Relaxed point defects in PtSbAs (Pca21)

Each is one defect in a periodic cell, named by the atoms that it adds and removes. Nearby atoms may have rearranged, and its site needn't be the most stable one. Unless it was free, the lattice is the bulk crystal's, which may come from another functional.

One interstitial As atom (As17Pt16Sb16, charge +1), loosely relaxed in r2SCAN+rVV10:
49
Lattice="6.2416 -6.2352 -6.2425 6.2416 6.2352 -6.2425 6.2416 -6.2352 6.2425" pbc="T T T"
Pt 12.557 -1.637 -9.425
Pt 9.437 1.644 -9.43
Sb 10.203 -0.742 -8.671
As 10.163 -3.876 -7.107
As 13.3 -2.356 -7.119
As 7.051 -2.337 -7.052
Pt 9.373 -1.613 -6.358
Pt 12.471 -4.564 -6.343
Sb 8.613 -5.361 -5.601
Sb 14.884 -5.387 -5.586
Sb 11.797 -0.87 -5.588
Sb 8.658 0.842 -5.6
Sb 11.482 -6.759 -5.393
As 8.649 -2.351 -4.095
As 5.478 -3.868 -4.003
As 11.741 -3.854 -3.972
As 5.506 2.35 -3.983
As 8.593 3.859 -3.971
As 14.978 -8.611 -3.835
Pt 6.28 -1.585 -3.309
Pt 9.46 -4.634 -3.21
Pt 12.572 -1.629 -3.179
Pt 3.218 1.594 -3.175
Pt 9.4 1.601 -3.164
Pt 12.563 -7.874 -3.072
Sb 10.098 -7.088 -2.465
Sb 6.992 -5.423 -2.486
Sb 13.242 -5.378 -2.464
Sb 3.902 -0.856 -2.456
Sb 10.122 -0.85 -2.503
Sb 6.972 0.817 -2.477
As 7.517 -2.759 -1.637
As 13.272 -2.354 -0.862
As 10.142 -10.127 -0.843
As 3.923 -3.858 -0.844
As 10.2 -3.897 -0.836
Pt 12.438 -10.82 -0.07
Pt 9.325 -7.88 -0.083
Pt 12.481 -4.583 -0.077
Pt 3.051 -1.623 -0.07
Pt 6.198 -4.659 -0.01
Pt 9.4 -1.612 -0.034
Sb 11.748 -7.014 0.592
As 6.961 -2.378 0.621
Sb 11.802 -0.825 0.646
Sb 8.682 -5.451 0.67
As 8.626 -8.586 2.277
As 5.426 -3.935 2.414
Sb 7.026 -5.427 3.799

One interstitial As atom (As17Pt16Sb16, charge +3), loosely relaxed in r2SCAN+rVV10:
49
Lattice="6.2416 -6.2352 -6.2425 6.2416 6.2352 -6.2425 6.2416 -6.2352 6.2425" pbc="T T T"
Pt 12.545 -1.67 -9.429
Sb 10.184 -0.729 -8.688
As 10.155 -3.878 -7.103
As 13.288 -2.369 -7.108
Pt 9.351 -1.605 -6.384
Pt 12.446 -4.558 -6.296
Sb 14.886 -5.375 -5.584
Sb 8.611 -5.344 -5.574
Sb 11.789 -0.871 -5.597
Sb 8.667 0.868 -5.609
Sb 11.52 -6.821 -5.474
As 8.654 -2.287 -4.103
As 5.477 -3.868 -4.004
As 5.52 2.323 -3.968
As 8.58 3.858 -3.972
As 11.733 -3.85 -3.937
Pt 6.284 -1.589 -3.291
Pt 9.426 -4.582 -3.156
Pt 15.67 -4.573 -3.192
Pt 12.568 -1.622 -3.181
Pt 3.228 1.576 -3.175
Pt 9.397 1.62 -3.165
Pt 12.515 -7.839 -3.133
Sb 10.062 -7.064 -2.464
Sb 6.938 -5.457 -2.481
Sb 13.238 -5.371 -2.454
Sb 3.896 -0.876 -2.463
Sb 10.142 -0.817 -2.496
Sb 6.98 0.814 -2.446
As 7.63 -2.819 -1.719
As 13.28 -2.344 -0.861
As 10.146 -10.126 -0.847
As 13.274 -8.575 -0.848
As 10.214 -3.893 -0.797
As 3.94 -3.844 -0.849
Pt 12.433 -10.824 -0.072
Pt 9.327 -7.889 -0.082
Pt 12.483 -4.583 -0.068
Pt 6.211 -4.654 -0.001
Pt 3.048 -1.62 -0.046
Pt 9.397 -1.609 -0.041
Sb 11.754 -7.03 0.59
Sb 11.801 -0.831 0.647
Sb 8.685 -5.462 0.671
As 7.02 -2.405 0.654
As 8.616 -8.583 2.271
As 5.427 -3.937 2.406
As 8.747 -2.41 2.411
Sb 7.034 -5.425 3.796

Pt in place of one Sb atom (As16Pt17Sb15, charge +1), loosely relaxed in r2SCAN+rVV10:
48
Lattice="6.2416 -6.2352 -6.2425 6.2416 6.2352 -6.2425 6.2416 -6.2352 6.2425" pbc="T T T"
Pt 12.541 -1.638 -9.353
Pt 9.423 1.628 -9.337
Sb 10.11 -0.85 -8.623
As 10.131 -3.887 -7.007
As 16.365 -3.925 -7.033
As 7.005 -2.358 -6.997
As 13.236 -2.348 -6.996
As 7.019 3.874 -7.008
Pt 12.43 -4.613 -6.225
Pt 9.321 -1.616 -6.197
Sb 8.616 -5.38 -5.487
Sb 14.86 -5.405 -5.495
Sb 5.509 -0.85 -5.488
Sb 11.738 -0.828 -5.477
Sb 8.616 0.868 -5.508
As 8.584 -8.552 -3.909
As 14.82 -8.571 -3.88
As 5.49 -3.885 -3.901
As 11.723 -3.901 -3.902
As 5.481 2.331 -3.888
As 8.716 -2.288 -3.784
Pt 12.531 -7.859 -3.09
Pt 9.433 -4.604 -3.09
Pt 12.538 -1.663 -3.109
Pt 6.327 -1.623 -3.083
Pt 3.173 1.624 -3.104
Pt 9.398 1.687 -3.14
Sb 10.104 -7.079 -2.365
Sb 6.99 -5.396 -2.383
Sb 13.221 -5.389 -2.378
Pt 10.051 -0.855 -2.421
Sb 3.858 -0.839 -2.375
Sb 7.02 0.848 -2.369
As 3.903 -3.888 -0.78
As 10.146 -3.872 -0.778
As 7.001 -2.367 -0.745
Pt 12.42 -10.848 0.011
Pt 9.302 -7.866 0.023
Pt 6.185 -4.606 0.024
Pt 12.429 -4.61 0.023
Pt 9.271 -1.65 0.024
Pt 3.068 -1.628 0.021
Sb 8.627 -5.384 0.736
Sb 5.499 -0.843 0.745
Sb 11.724 -0.849 0.7
As 8.6 -8.576 2.36
As 5.47 -3.877 2.361
Sb 6.95 -5.409 3.857

Pt in place of one Sb atom (As16Pt17Sb15, charge -1), loosely relaxed in r2SCAN+rVV10:
48
Lattice="6.2416 -6.2352 -6.2425 6.2416 6.2352 -6.2425 6.2416 -6.2352 6.2425" pbc="T T T"
Pt 12.532 -1.622 -9.34
Pt 9.424 1.617 -9.347
Sb 10.097 -0.863 -8.626
As 10.131 -3.888 -7.015
As 16.362 -3.921 -7.042
As 7.008 -2.355 -7
As 13.242 -2.344 -6.995
As 7.027 3.877 -6.981
Pt 12.44 -4.612 -6.224
Pt 9.306 -1.628 -6.217
Sb 8.626 -5.367 -5.479
Sb 14.878 -5.41 -5.504
Sb 5.51 -0.842 -5.512
Sb 8.624 0.847 -5.504
Sb 11.738 -0.844 -5.448
As 8.578 -8.565 -3.895
As 5.473 -3.886 -3.889
As 11.717 -3.876 -3.899
As 14.83 -2.366 -3.914
As 5.48 2.333 -3.877
As 8.693 -2.224 -3.768
Pt 12.53 -7.858 -3.097
Pt 9.418 -4.575 -3.093
Pt 12.586 -1.663 -3.063
Pt 6.285 -1.631 -3.103
Pt 3.16 1.617 -3.099
Pt 9.379 1.656 -3.138
Sb 10.102 -7.052 -2.388
Sb 6.983 -5.389 -2.388
Sb 13.216 -5.387 -2.389
Sb 3.844 -0.863 -2.386
Pt 10.099 -0.856 -2.416
Sb 7.009 0.814 -2.38
As 3.898 -3.888 -0.764
As 10.153 -3.852 -0.787
As 7.018 -2.366 -0.749
Pt 12.426 -10.843 0.022
Pt 9.316 -7.86 -0.003
Pt 6.192 -4.612 0.031
Pt 12.437 -4.607 0.02
Pt 3.066 -1.623 0.033
Pt 9.311 -1.649 0.037
Sb 8.636 -5.382 0.731
Sb 5.502 -0.844 0.733
Sb 11.741 -0.838 0.711
As 8.563 -2.354 2.35
As 5.453 -3.888 2.362
Sb 6.935 -5.414 3.869

Pt in place of one Sb atom (As16Pt17Sb15, charge -3), loosely relaxed in r2SCAN+rVV10:
48
Lattice="6.2416 -6.2352 -6.2425 6.2416 6.2352 -6.2425 6.2416 -6.2352 6.2425" pbc="T T T"
Pt 9.43 1.609 -9.363
Pt 12.53 -1.622 -9.347
Sb 10.089 -0.876 -8.621
As 10.134 -3.891 -7.015
As 16.363 -3.908 -7.049
As 7.012 -2.365 -6.996
As 13.238 -2.329 -6.992
As 10.128 2.342 -7.017
As 7.013 3.877 -7.001
Pt 12.441 -4.611 -6.227
Pt 9.306 -1.626 -6.21
Sb 8.621 -5.368 -5.483
Sb 14.872 -5.399 -5.525
Sb 5.514 -0.842 -5.51
Sb 8.614 0.843 -5.502
Sb 11.722 -0.821 -5.442
As 8.577 -8.568 -3.894
As 5.481 -3.899 -3.891
As 11.724 -3.868 -3.91
As 14.851 -2.374 -3.938
As 5.466 2.32 -3.856
As 8.733 -2.203 -3.761
Pt 12.522 -7.866 -3.093
Pt 9.416 -4.572 -3.108
Pt 12.61 -1.66 -3.135
Pt 6.302 -1.638 -3.103
Pt 3.155 1.595 -3.072
Pt 9.388 1.647 -3.138
Sb 10.1 -7.038 -2.384
Sb 6.993 -5.394 -2.383
Sb 13.218 -5.39 -2.397
Sb 3.85 -0.887 -2.393
Sb 7.03 0.796 -2.376
Pt 10.142 -0.86 -2.325
As 10.161 -3.779 -0.803
As 7.021 -2.344 -0.748
Pt 12.418 -10.859 0.016
Pt 9.328 -7.858 -0.009
Pt 6.191 -4.592 0.023
Pt 12.427 -4.604 0.019
Pt 3.05 -1.63 0.032
Pt 9.268 -1.634 0.115
Sb 8.646 -5.357 0.724
Sb 5.489 -0.844 0.736
Sb 11.716 -0.848 0.703
As 5.45 -3.886 2.357
As 8.548 -2.397 2.378
Sb 6.919 -5.434 3.853

Pt in place of one Sb atom (As16Pt17Sb15, charge -2, atomic moments summing to 0.8 μB), loosely relaxed in r2SCAN+rVV10:
48
Lattice="6.2416 -6.2352 -6.2425 6.2416 6.2352 -6.2425 6.2416 -6.2352 6.2425" pbc="T T T"
Pt 9.437 1.612 -9.36
Pt 12.531 -1.621 -9.341
Sb 10.091 -0.87 -8.62
As 10.127 -3.889 -7.016
As 16.358 -3.917 -7.042
As 7.008 -2.357 -6.994
As 13.239 -2.338 -6.991
As 10.129 2.346 -7.012
As 7.016 3.88 -6.99
Pt 12.435 -4.615 -6.229
Pt 9.305 -1.627 -6.21
Sb 8.621 -5.365 -5.481
Sb 14.87 -5.406 -5.514
Sb 5.51 -0.84 -5.507
Sb 8.619 0.845 -5.501
Sb 11.731 -0.836 -5.443
As 8.576 -8.567 -3.897
As 5.483 -3.888 -3.891
As 11.726 -3.869 -3.906
As 14.844 -2.372 -3.928
As 5.475 2.331 -3.87
As 8.713 -2.218 -3.763
Pt 12.527 -7.861 -3.091
Pt 9.423 -4.576 -3.102
Pt 12.604 -1.66 -3.1
Pt 6.295 -1.631 -3.099
Pt 3.16 1.606 -3.088
Pt 9.386 1.653 -3.134
Sb 10.099 -7.049 -2.387
Sb 6.991 -5.389 -2.389
Sb 13.224 -5.386 -2.397
Sb 3.848 -0.875 -2.391
Pt 10.125 -0.864 -2.373
Sb 7.019 0.808 -2.382
As 10.152 -3.817 -0.795
As 7.017 -2.357 -0.746
Pt 12.42 -10.849 0.017
Pt 9.322 -7.86 -0.006
Pt 6.186 -4.606 0.024
Pt 12.432 -4.605 0.015
Pt 3.057 -1.624 0.032
Pt 9.285 -1.642 0.075
Sb 8.64 -5.37 0.725
Sb 5.495 -0.846 0.737
Sb 11.724 -0.84 0.71
As 5.454 -3.887 2.36
As 8.555 -2.376 2.366
Sb 6.93 -5.424 3.862

Pt in place of one As atom (As15Pt17Sb16, charge +1), loosely relaxed in r2SCAN+rVV10:
48
Lattice="6.2416 -6.2352 -6.2425 6.2416 6.2352 -6.2425 6.2416 -6.2352 6.2425" pbc="T T T"
Pt 12.554 -1.636 -9.36
Pt 9.427 1.634 -9.346
Sb 10.128 -0.841 -8.685
As 10.152 -3.872 -7.035
As 16.38 -3.895 -7.026
As 7.019 -2.335 -6.983
As 13.258 -2.349 -7.01
Pt 9.363 -1.586 -6.299
Pt 12.429 -4.601 -6.222
Sb 14.869 -5.392 -5.509
Sb 8.64 -5.328 -5.463
Sb 5.495 -0.828 -5.49
Sb 11.756 -0.829 -5.52
Sb 8.618 0.846 -5.501
As 5.493 -3.878 -3.869
As 11.72 -3.909 -3.884
Pt 8.578 -2.398 -3.93
As 5.473 2.352 -3.892
Pt 12.541 -7.862 -3.096
Pt 6.229 -1.581 -3.051
Pt 12.524 -1.644 -3.107
Pt 3.168 1.639 -3.108
Pt 9.413 1.635 -3.112
Pt 9.482 -4.69 -3.03
Sb 10.02 -0.895 -2.457
Sb 7.003 -5.404 -2.382
Sb 13.232 -5.39 -2.372
Sb 3.809 -0.829 -2.361
Sb 6.974 0.865 -2.374
Sb 10.121 -7.133 -2.348
As 3.89 -3.881 -0.772
As 10.143 -3.925 -0.751
As 6.991 -2.349 -0.768
As 13.246 -2.345 -0.764
Pt 12.432 -10.821 0.031
Pt 9.306 -7.872 0.037
Pt 6.186 -4.604 0.012
Pt 12.422 -4.604 0.018
Pt 3.064 -1.622 0.035
Pt 9.291 -1.642 -0.004
Sb 5.502 -0.834 0.744
Sb 11.743 -0.826 0.724
Sb 8.61 -5.399 0.753
As 2.353 -2.344 2.344
As 8.585 -2.339 2.341
As 8.596 -8.579 2.356
As 5.467 -3.882 2.355
Sb 6.964 -5.393 3.875

Pt in place of one As atom (As15Pt17Sb16, charge -1), loosely relaxed in r2SCAN+rVV10:
48
Lattice="6.2416 -6.2352 -6.2425 6.2416 6.2352 -6.2425 6.2416 -6.2352 6.2425" pbc="T T T"
Pt 12.542 -1.647 -9.397
Pt 9.398 1.628 -9.38
Sb 10.122 -0.821 -8.716
As 16.363 -3.902 -7.052
As 10.131 -3.869 -7.029
As 7.005 -2.355 -6.999
As 13.24 -2.358 -7.019
As 10.105 2.344 -7.03
Pt 9.343 -1.585 -6.379
Pt 12.405 -4.61 -6.223
Sb 14.85 -5.401 -5.532
Sb 11.718 -0.855 -5.539
Sb 8.605 0.804 -5.517
Sb 8.618 -5.297 -5.44
Pt 8.554 -2.457 -4.032
As 5.467 -3.892 -3.882
As 11.69 -3.93 -3.863
As 14.808 -2.351 -3.886
As 5.456 2.329 -3.892
As 8.587 3.875 -3.908
Pt 12.521 -7.896 -3.102
Pt 12.498 -1.662 -3.117
Pt 6.224 -1.615 -3.06
Pt 3.144 1.623 -3.103
Pt 9.384 1.613 -3.121
Pt 9.457 -4.716 -2.997
Sb 9.948 -0.949 -2.499
Sb 6.976 -5.418 -2.388
Sb 13.223 -5.426 -2.376
Sb 3.797 -0.846 -2.36
Sb 6.957 0.836 -2.373
Sb 10.111 -7.155 -2.347
As 6.974 -2.376 -0.765
As 13.23 -2.368 -0.769
As 10.135 -3.917 -0.745
Pt 12.404 -10.833 0.023
Pt 9.29 -7.892 0.044
Pt 6.158 -4.629 0.012
Pt 12.41 -4.632 0.023
Pt 3.035 -1.614 0.037
Pt 9.27 -1.649 -0.01
Sb 11.724 -7.089 0.75
Sb 8.6 -5.407 0.75
Sb 5.48 -0.854 0.737
Sb 11.719 -0.844 0.696
As 5.444 -3.913 2.348
As 8.568 -2.347 2.334
Sb 6.946 -5.418 3.872

Sb in place of one Pt atom (As16Pt15Sb17, charge +1), loosely relaxed in r2SCAN+rVV10:
48
Lattice="6.2416 -6.2352 -6.2425 6.2416 6.2352 -6.2425 6.2416 -6.2352 6.2425" pbc="T T T"
Pt 12.533 -1.613 -9.367
Pt 9.45 1.629 -9.325
Sb 10.101 -0.839 -8.622
As 9.949 -3.822 -7.06
As 13.315 -2.216 -7.076
As 6.997 -2.363 -6.983
As 10.125 2.335 -7.001
As 7.008 3.878 -7.001
Sb 12.394 -4.556 -6.193
Pt 9.28 -1.612 -6.205
Sb 15.02 -5.451 -5.465
Sb 8.615 -5.422 -5.497
Sb 5.502 -0.827 -5.503
Sb 11.747 -0.843 -5.497
Sb 8.608 0.847 -5.506
As 8.598 -8.585 -3.883
As 5.479 -3.887 -3.895
As 8.589 -2.356 -3.879
As 5.476 2.352 -3.897
As 11.657 -3.832 -3.693
Pt 12.547 -7.906 -3.071
Pt 9.394 -4.621 -3.082
Pt 6.287 -1.654 -3.13
Pt 12.548 -1.618 -3.071
Pt 3.161 1.624 -3.121
Pt 9.441 1.64 -3.119
Sb 7.035 0.777 -2.528
Sb 10.108 -7.082 -2.371
Sb 6.961 -5.385 -2.393
Sb 13.248 -5.421 -2.378
Sb 3.861 -0.845 -2.385
Sb 10.105 -0.837 -2.382
As 10.14 -10.112 -0.77
As 10.137 -3.9 -0.764
As 7.013 -2.347 -0.775
Pt 12.431 -10.845 0.02
Pt 9.325 -7.841 0.034
Pt 6.182 -4.606 0.02
Pt 12.425 -4.604 0.006
Pt 3.05 -1.67 0.016
Pt 9.33 -1.66 0.005
Sb 8.624 -5.39 0.733
Sb 11.749 -0.837 0.725
Sb 5.451 -0.986 0.799
As 8.599 -8.591 2.37
As 5.491 -3.905 2.371
As 8.598 -2.365 2.357
Sb 6.984 -5.404 3.87

As in place of one Pt atom (As17Pt15Sb16, charge -1), loosely relaxed in r2SCAN+rVV10:
48
Lattice="6.2416 -6.2352 -6.2425 6.2416 6.2352 -6.2425 6.2416 -6.2352 6.2425" pbc="T T T"
Pt 12.531 -1.598 -9.374
Pt 9.438 1.622 -9.338
Sb 10.107 -0.836 -8.626
As 13.312 -2.302 -7.107
As 16.362 -3.918 -6.995
As 10.031 -3.815 -7.042
As 7 -2.354 -6.969
As 7.023 3.875 -7.008
As 12.395 -4.546 -6.189
Pt 9.286 -1.605 -6.205
Sb 14.925 -5.473 -5.483
Sb 8.633 -5.385 -5.504
Sb 11.763 -0.87 -5.517
Sb 5.494 -0.828 -5.492
Sb 8.618 0.857 -5.507
As 5.47 -3.891 -3.894
As 8.589 -2.353 -3.88
As 14.823 -2.367 -3.882
As 5.492 2.344 -3.883
As 11.645 -3.855 -3.761
Pt 12.55 -7.909 -3.067
Pt 9.39 -4.613 -3.062
Pt 6.295 -1.64 -3.116
Pt 12.534 -1.623 -3.079
Pt 3.162 1.626 -3.11
Pt 9.45 1.627 -3.136
Sb 10.104 -7.088 -2.374
Sb 6.961 -5.384 -2.388
Sb 13.228 -5.408 -2.387
Sb 3.862 -0.845 -2.388
Sb 10.102 -0.838 -2.38
Sb 7.047 0.807 -2.446
As 3.888 -3.879 -0.762
As 10.128 -3.918 -0.754
As 6.998 -2.334 -0.753
Pt 12.433 -10.843 0.018
Pt 9.315 -7.863 0.016
Pt 6.183 -4.611 0.022
Pt 12.43 -4.606 0.011
Pt 9.329 -1.674 0.003
Pt 3.072 -1.638 0.026
Sb 8.622 -5.417 0.738
Sb 11.746 -0.839 0.708
Sb 5.473 -0.884 0.82
As 2.358 -2.348 2.346
As 5.493 -3.899 2.362
As 8.599 -2.366 2.359
Sb 6.983 -5.398 3.865
